Relaxed structures: Fm-3m LaP(100) on F-43m InAs(100)

2 cells of LaP(100) on 2 of InAs(100), with [010] along [001]; the film is strained by +0.6% and +0.6% in the plane and +0.2% along its normal. The learned potential PET-MAD placed the film on the substrate, for up to three pairs of terminations. DFT then relaxed up to 6 Å on each side of the interface, with the rest of the substrate held and the rest of the film rigid, and the same atoms of each slab alone.

The interface (16 As, 16 In, 16 La and 16 P atoms), relaxed in r2SCAN+rVV10:
64
Lattice="4.3047 4.3047 0 -4.3047 4.3047 0 0 0 60.48" pbc="T T F"
In -4.298 4.301 7.419
As -1.806 4.308 7.544
As 1.816 4.307 7.544
In -2.152 2.154 9.143
In 2.153 2.156 9.145
As 0 2.145 10.679
As 0 6.464 10.681
In 0 0 12.189
In 0 4.305 12.189
As -2.152 4.305 13.711
As 2.152 4.305 13.711
In -2.152 2.152 15.233
In 2.152 2.152 15.233
As 0 2.152 16.755
As 0 6.457 16.755
In 0 0 18.277
In 0 4.305 18.277
As -2.152 4.305 19.799
As 2.152 4.305 19.799
In -2.152 2.152 21.321
In 2.152 2.152 21.321
As 0 2.152 22.843
As 0 6.457 22.843
In 0 0 24.365
In 0 4.305 24.365
As -2.147 4.301 25.896
As 2.141 4.301 25.861
In 2.09 2.181 27.405
In 2.089 6.421 27.405
As -0.04 1.84 28.959
As -0.04 6.758 28.962
In -0.381 4.298 29.633
P -1.625 4.295 32.025
La 0.447 2.071 32.071
P 2.435 4.295 32.118
La 0.447 6.518 32.072
P 0.431 2.105 35.062
La -1.692 4.293 35.076
La 2.576 4.293 35.056
P 0.431 6.481 35.062
La 0.428 2.14 38.08
P -1.725 4.293 38.08
P 2.58 4.293 38.08
La 0.428 6.445 38.08
P 0.428 2.14 41.109
La -1.725 4.293 41.109
La 2.58 4.293 41.109
P 0.428 6.445 41.109
La 0.428 2.14 44.139
P -1.725 4.293 44.139
P 2.58 4.293 44.139
La 0.428 6.445 44.139
P 0.428 2.14 47.169
La -1.725 4.293 47.169
La 2.58 4.293 47.169
P 0.428 6.445 47.169
La 0.429 2.148 50.147
La 0.429 6.453 50.147
P -1.731 4.298 50.172
P 2.574 4.298 50.172
P 0.426 2.15 53.138
La -1.722 4.305 53.079
La 2.583 4.305 53.079
P 0.426 6.454 53.138

The strained slab of Fm-3m LaP(100) alone (16 La and 16 P atoms), relaxed in r2SCAN+rVV10:
32
Lattice="4.3047 4.3047 0 -4.3047 4.3047 0 0 0 34.56" pbc="T T F"
La 0.396 2.132 6.782
P -1.757 4.285 6.753
P 2.548 4.285 6.753
La 0.396 6.437 6.782
P 0.396 2.131 9.714
La -1.756 4.283 9.715
La 2.549 4.283 9.715
P 0.396 6.435 9.714
La 0.396 2.127 12.736
P -1.756 4.279 12.736
P 2.549 4.279 12.736
La 0.396 6.432 12.736
P 0.396 2.127 15.765
La -1.756 4.279 15.765
La 2.549 4.279 15.765
P 0.396 6.432 15.765
La 0.396 2.127 18.795
P -1.756 4.279 18.795
P 2.549 4.279 18.795
La 0.396 6.432 18.795
P 0.396 2.127 21.825
La -1.756 4.279 21.825
La 2.549 4.279 21.825
P 0.396 6.432 21.825
La 0.398 2.135 24.803
P -1.762 4.285 24.828
P 2.543 4.285 24.828
La 0.398 6.439 24.803
La -1.753 4.292 27.735
La 2.551 4.292 27.735
P 0.395 2.136 27.794
P 0.395 6.441 27.794

The interface (16 As, 16 In, 16 La and 16 P atoms), relaxed in r2SCAN+rVV10:
64
Lattice="4.3047 4.3047 0 -4.3047 4.3047 0 0 0 60.48" pbc="T T F"
As 2.148 4.309 6.746
In 2.151 2.656 8.662
In 2.152 5.948 8.677
As 0.004 2.158 10.116
As -0.005 6.462 10.115
In -4.281 4.311 11.664
In -0.024 4.31 11.664
As -2.152 4.305 13.176
As 2.152 4.305 13.176
In -2.152 2.152 14.698
In 2.152 2.152 14.698
As 0 2.152 16.22
As 0 6.457 16.22
In 0 0 17.742
In 0 4.305 17.742
As -2.152 4.305 19.264
As 2.152 4.305 19.264
In -2.152 2.152 20.786
In 2.152 2.152 20.786
As 0 2.152 22.308
As 0 6.457 22.308
In 0 0 23.829
In 0 4.305 23.829
As -2.152 4.305 25.351
As 2.152 4.305 25.351
In 2.106 2.107 26.882
In 2.106 6.502 26.881
As -0.025 2.346 28.405
As -0.024 6.264 28.405
In 3.867 4.305 29.515
In 1.009 4.305 30.042
As -2.497 4.307 30.895
La -1.261 2.15 32.7
P 0.848 4.306 32.706
La -1.261 6.462 32.701
P -3.386 4.306 32.999
P -1.264 2.145 35.704
La 0.891 4.306 35.73
P -1.264 6.466 35.704
La -3.401 4.306 35.786
La -1.251 2.153 38.742
P -3.403 4.306 38.742
P 0.901 4.306 38.742
La -1.251 6.458 38.742
P -1.251 2.153 41.771
La -3.403 4.306 41.771
La 0.901 4.306 41.771
P -1.251 6.458 41.771
La -1.251 2.153 44.801
P -3.403 4.306 44.801
P 0.901 4.306 44.801
La -1.251 6.458 44.801
P -1.251 2.153 47.831
La -3.403 4.306 47.831
La 0.901 4.306 47.831
P -1.251 6.458 47.831
La -1.249 2.161 50.809
P -3.409 4.311 50.834
P 0.895 4.311 50.834
La -1.249 6.466 50.809
La -3.401 4.318 53.741
La 0.904 4.318 53.741
P -1.253 2.163 53.8
P -1.253 6.467 53.8
